Relaxed structures: P63/mmc Cd(0001) on Pm-3m NdZn(111)

3 cells of Cd(0001) on 1 of NdZn(111), with [01-10] along [10-1]; the film is strained by +0.0% and +0.0% in the plane and +0.0% along its normal. The learned potential PET-MAD placed the film on the substrate, for up to three pairs of terminations. DFT then relaxed up to 6 Å on each side of the interface, with the rest of the substrate held and the rest of the film rigid, and the same atoms of each slab alone.

The interface (Cd15Nd6Zn6), relaxed in r2SCAN+rVV10:
27
Lattice="5.1646 0 0 -2.5823 4.4727 0 0 0 38.4" pbc="T T F"
Zn -0.007 2.974 6.606
Nd 2.576 1.481 7.099
Zn 2.574 4.463 8.207
Nd -0.006 2.979 9.527
Zn 2.581 1.492 10.433
Nd 0 0 11.639
Zn 0 2.982 12.693
Nd 2.591 1.496 13.647
Zn 0.002 0.02 14.789
Nd 0.019 3 15.76
Zn 2.596 1.52 16.754
Nd 0.028 0.039 17.988
Cd 0.026 3.024 19.557
Cd 2.631 1.524 19.689
Cd -0.003 0.034 21.047
Cd 1.237 2.137 22.829
Cd 3.745 0.613 23.531
Cd -1.323 3.541 23.509
Cd 0.325 0.552 26.114
Cd 2.908 2.043 26.114
Cd 0.325 3.534 26.114
Cd 3.77 0.554 28.834
Cd 1.188 2.045 28.834
Cd -1.394 3.536 28.834
Cd 0.324 0.558 31.645
Cd 2.906 2.049 31.645
Cd 0.324 3.54 31.645

The strained slab of P63/mmc Cd(0001) alone (Cd15), relaxed in r2SCAN+rVV10:
15
Lattice="5.1646 0 0 -2.5823 4.4727 0 0 0 25.6" pbc="T T F"
Cd 0.399 0.647 7.275
Cd 2.982 2.138 7.275
Cd 0.399 3.629 7.275
Cd 3.846 0.645 10.085
Cd 1.264 2.136 10.085
Cd -1.319 3.627 10.085
Cd 0.401 0.642 12.794
Cd 2.983 2.133 12.794
Cd 0.401 3.624 12.794
Cd 3.846 0.644 15.515
Cd 1.264 2.135 15.515
Cd -1.318 3.626 15.515
Cd 0.4 0.648 18.325
Cd 2.982 2.139 18.325
Cd 0.4 3.63 18.325

The interface (Cd15Nd6Zn6), relaxed in r2SCAN+rVV10:
27
Lattice="5.1646 0 0 -2.5823 4.4727 0 0 0 38.4" pbc="T T F"
Nd 2.568 4.455 6.826
Zn -0.013 2.967 7.795
Nd 2.572 1.482 8.916
Zn 2.579 4.471 9.923
Nd -0.003 2.979 11.082
Zn 2.582 1.491 12.18
Nd 0 0 13.234
Zn -0.001 2.973 14.259
Nd 2.568 1.48 15.295
Zn 2.557 4.461 16.504
Nd -0.031 2.956 17.546
Zn 2.549 1.45 18.278
Cd 4.372 1.354 20.388
Cd 1.755 2.911 20.515
Cd -0.847 4.353 20.508
Cd -2.53 4.424 23.088
Cd 2.639 1.436 23.207
Cd 0.049 2.917 23.284
Cd -0.807 1.427 25.901
Cd 1.775 2.918 25.901
Cd -0.807 4.409 25.901
Cd 2.638 1.43 28.621
Cd 0.055 2.921 28.621
Cd -2.527 4.411 28.621
Cd -0.809 1.433 31.431
Cd 1.773 2.924 31.431
Cd -0.809 4.415 31.431
